Relaxed structures: P63mc GaN(11-20) on Fm-3m KF(100)

1 cell of GaN(11-20) on 2 of KF(100), with [1-100] along [001]; the film is strained by +1.8% and −4.3% in the plane and +1.3% along its normal. The learned potential PET-MAD placed the film on the substrate, for up to three pairs of terminations. DFT then relaxed up to 6 Å on each side of the interface, with the rest of the substrate held and the rest of the film rigid, and the same atoms of each slab alone.

The interface (14 F, 24 Ga, 14 K and 24 N atoms), relaxed in r2SCAN+rVV10:
76
Lattice="3.7311 3.7311 0 -3.7311 3.7311 0 0 0 50.4" pbc="T T F"
K 0 0 7.139
K 0 3.731 7.139
F -1.866 5.595 7.162
F 1.865 5.595 7.162
F 0.004 0.005 9.773
K -1.856 1.873 9.786
F 0.004 3.736 9.773
K -1.856 5.604 9.786
K 0 0 12.429
F -1.866 1.866 12.429
F 1.866 1.866 12.429
K 0 3.731 12.429
F 0 0 15.068
K -1.866 1.866 15.068
K 1.866 1.866 15.068
F 0 3.731 15.068
K 0 0 17.706
F -1.866 1.866 17.706
F 1.866 1.866 17.706
K 0 3.731 17.706
F 0.007 3.749 20.333
F 3.722 3.725 20.337
K -1.856 1.882 20.365
K 1.851 1.864 20.351
F 1.818 1.858 22.894
K 0.028 3.834 23.041
K 3.644 3.724 23.057
F -1.834 1.866 23.637
N 0.089 3.151 25.544
N -3.07 3.727 25.542
Ga -1.673 2.482 25.581
Ga 1.253 1.737 25.748
Ga 3.313 3.619 27.118
Ga 0.199 4.226 27.112
N 1.942 5.018 27.104
N -1.192 5.603 27.146
Ga -1.674 2.369 28.734
N 0.08 3.161 28.748
N -3.077 3.738 28.749
Ga 1.446 1.758 28.771
N 1.945 5.026 30.346
Ga 3.317 3.628 30.355
Ga 0.194 4.232 30.353
N -1.202 5.605 30.359
Ga 1.451 1.76 31.961
Ga -1.674 2.366 31.96
N 0.079 3.159 31.96
N -3.072 3.739 31.961
Ga 3.317 3.626 33.572
Ga 0.192 4.232 33.572
N 1.945 5.025 33.572
N -1.207 5.605 33.572
Ga 1.451 1.76 35.184
Ga -1.674 2.366 35.183
N 0.079 3.159 35.183
N -3.072 3.739 35.183
Ga 3.317 3.626 36.795
Ga 0.192 4.232 36.794
N 1.945 5.025 36.794
N -1.207 5.605 36.795
Ga 1.451 1.76 38.406
Ga -1.674 2.366 38.406
N 0.079 3.159 38.406
N -3.072 3.739 38.406
Ga 3.307 3.626 39.995
Ga 0.193 4.242 39.994
N 1.947 5.035 40.019
N -1.218 5.603 40.019
N 0.083 3.159 41.625
N -3.074 3.736 41.626
Ga 1.44 1.746 41.661
Ga -1.66 2.379 41.66
Ga 3.091 3.598 43.026
Ga 0.221 4.458 43.026
N 1.968 5.033 43.251
N -1.214 5.581 43.252

The strained slab of P63mc GaN(11-20) alone (24 Ga and 24 N atoms), relaxed in r2SCAN+rVV10:
48
Lattice="3.7311 3.7311 0 -3.7311 3.7311 0 0 0 32" pbc="T T F"
N 0.095 3.172 7.129
N -3.079 3.729 7.129
Ga 1.229 1.743 7.34
Ga -1.65 2.595 7.34
Ga 3.305 3.622 8.714
Ga 0.202 4.25 8.714
N 1.945 5.031 8.752
N -1.207 5.61 8.752
Ga 1.44 1.768 10.379
Ga -1.675 2.384 10.379
N 0.078 3.178 10.361
N -3.085 3.746 10.362
Ga 3.313 3.635 11.97
Ga 0.189 4.242 11.97
N 1.941 5.033 11.975
N -1.209 5.614 11.975
Ga 1.446 1.771 13.58
Ga -1.678 2.377 13.579
N 0.075 3.169 13.579
N -3.077 3.749 13.58
Ga 3.312 3.636 15.191
Ga 0.187 4.242 15.191
N 1.94 5.035 15.191
N -1.211 5.615 15.191
Ga 1.446 1.771 16.803
Ga -1.678 2.377 16.802
N 0.075 3.169 16.802
N -3.077 3.749 16.803
Ga 3.312 3.636 18.414
Ga 0.187 4.242 18.413
N 1.94 5.035 18.413
N -1.211 5.615 18.414
Ga 1.446 1.771 20.025
Ga -1.678 2.377 20.025
N 0.075 3.169 20.025
N -3.077 3.749 20.025
Ga 3.303 3.636 21.614
Ga 0.188 4.253 21.613
N 1.942 5.045 21.639
N -1.222 5.613 21.638
N 0.078 3.169 23.244
N -3.079 3.746 23.245
Ga 1.435 1.756 23.28
Ga -1.664 2.389 23.279
Ga 3.087 3.608 24.645
Ga 0.217 4.468 24.645
N 1.963 5.043 24.871
N -1.219 5.591 24.871
